Relaxed crystal structures

CsYMgSe3 (Cmcm), relaxed in r2SCAN+rVV10:
{"group": "Cmcm", "cell": {"a": 4.231, "b": 15.787, "c": 11.13}, "sites": [["Cs", "4c", 0, 0.7392, 0.25], ["Y", "4a", 0, 0, 0], ["Mg", "4c", 0, 0.459, 0.25], ["Se", "8f", 0, 0.3811, 0.0524], ["Se", "4c", 0, 0.0531, 0.25]]}

CsMgScS3 (Cmcm), relaxed in r2SCAN+rVV10:
{"group": "Cmcm", "cell": {"a": 3.925, "b": 15.316, "c": 10.291}, "sites": [["Cs", "4c", 0, 0.7375, 0.25], ["Sc", "4a", 0, 0, 0], ["Mg", "4c", 0, 0.4595, 0.25], ["S", "8f", 0, 0.3893, 0.0444], ["S", "4c", 0, 0.0495, 0.25]]}

Rb2MgHfS4 (P2/c), relaxed in r2SCAN+rVV10:
{"group": "P2/c", "cell": {"a": 7.876, "b": 7.668, "c": 6.578, "beta": 106.29}, "sites": [["Hf", "2e", 0, 0.1358, 0.25], ["Mg", "2e", 0, 0.6208, 0.25], ["Rb", "2f", 0.5, 0.3771, 0.25], ["Rb", "2f", 0.5, 0.8731, 0.25], ["S", "4g", 0.1827, 0.1171, -0.0177], ["S", "4g", 0.1856, 0.6315, -0.0256]]}

Cs2Mg3HfSe6 (P21/c), relaxed in r2SCAN+rVV10:
{"group": "P2_1/c", "cell": {"a": 8.201, "b": 10.724, "c": 8.12, "beta": 104.32}, "sites": [["Hf", "2a", 0, 0, 0], ["Mg", "2c", 0, 0, 0.5], ["Mg", "4e", -0.0755, 0.2498, 0.2313], ["Cs", "4e", 0.4838, 0.2469, 0.3713], ["Se", "4e", 0.113, 0.241, 0.0283], ["Se", "4e", -0.2261, 0.0448, 0.187], ["Se", "4e", -0.2264, 0.0453, -0.2997]]}

CsMgScSe2S (Cmc21), relaxed in r2SCAN+rVV10:
{"group": "Cmc2_1", "cell": {"a": 4.022, "b": 15.751, "c": 10.619}, "sites": [["Cs", "4a", 0, 0.7441, 0.25], ["Sc", "4a", 0, -0.0021, 0.0063], ["Mg", "4a", 0, 0.4616, 0.2545], ["S", "4a", 0, 0.395, 0.0531], ["Se", "4a", 0, 0.3846, 0.4597], ["Se", "4a", 0, 0.0577, 0.2573]]}

Cs2LuMg2ScSe6 (P21/c), relaxed in r2SCAN+rVV10:
{"group": "P2_1/c", "cell": {"a": 8.189, "b": 10.822, "c": 8.245, "beta": 104.57}, "sites": [["Sc", "2a", 0, 0, 0], ["Lu", "2c", 0, 0, 0.5], ["Mg", "4e", -0.08, 0.2499, 0.23], ["Cs", "4e", 0.4806, 0.2483, 0.3703], ["Se", "4e", 0.1081, 0.2469, 0.027], ["Se", "4e", -0.2308, 0.0462, 0.1865], ["Se", "4e", -0.2309, 0.0465, -0.3019]]}

CsMgScSe2S (P2/m), relaxed in r2SCAN+rVV10:
{"group": "P2/m", "cell": {"a": 6.773, "b": 3.911, "c": 11.279, "beta": 89.88}, "sites": [["S", "1a", 0, 0, 0], ["S", "1e", 0.5, 0.5, 0], ["Sc", "2m", 0.3353, 0, 0.1387], ["Mg", "2n", 0.8347, 0.5, 0.1409], ["Se", "2m", 0.6622, 0, 0.2614], ["Se", "2n", 0.171, 0.5, 0.2625], ["Cs", "1c", 0, 0, 0.5], ["Cs", "1h", 0.5, 0.5, 0.5]]}

CsMgScSe2S (P21/m), relaxed in r2SCAN+rVV10:
{"group": "P2_1/m", "cell": {"a": 10.648, "b": 4.067, "c": 9.261, "beta": 120.53}, "sites": [["Sc", "2e", 0.1255, 0.25, -0.0444], ["Mg", "2e", 0.3842, 0.75, -0.0287], ["Cs", "2e", 0.737, 0.75, 0.471], ["Se", "2e", 0.1577, 0.75, 0.168], ["Se", "2e", 0.1219, 0.75, -0.2485], ["S", "2e", 0.441, 0.25, 0.1332]]}

CsMgScSe2S (P21/m), relaxed in r2SCAN+rVV10:
{"group": "P2_1/m", "cell": {"a": 10.722, "b": 4.032, "c": 8.938, "beta": 117.61}, "sites": [["Sc", "2e", 0.1198, 0.25, -0.0436], ["Mg", "2e", 0.3803, 0.75, -0.0349], ["Cs", "2e", 0.7441, 0.75, 0.4945], ["S", "2e", 0.1382, 0.75, 0.1513], ["Se", "2e", 0.128, 0.75, -0.2508], ["Se", "2e", 0.4398, 0.25, 0.1584]]}
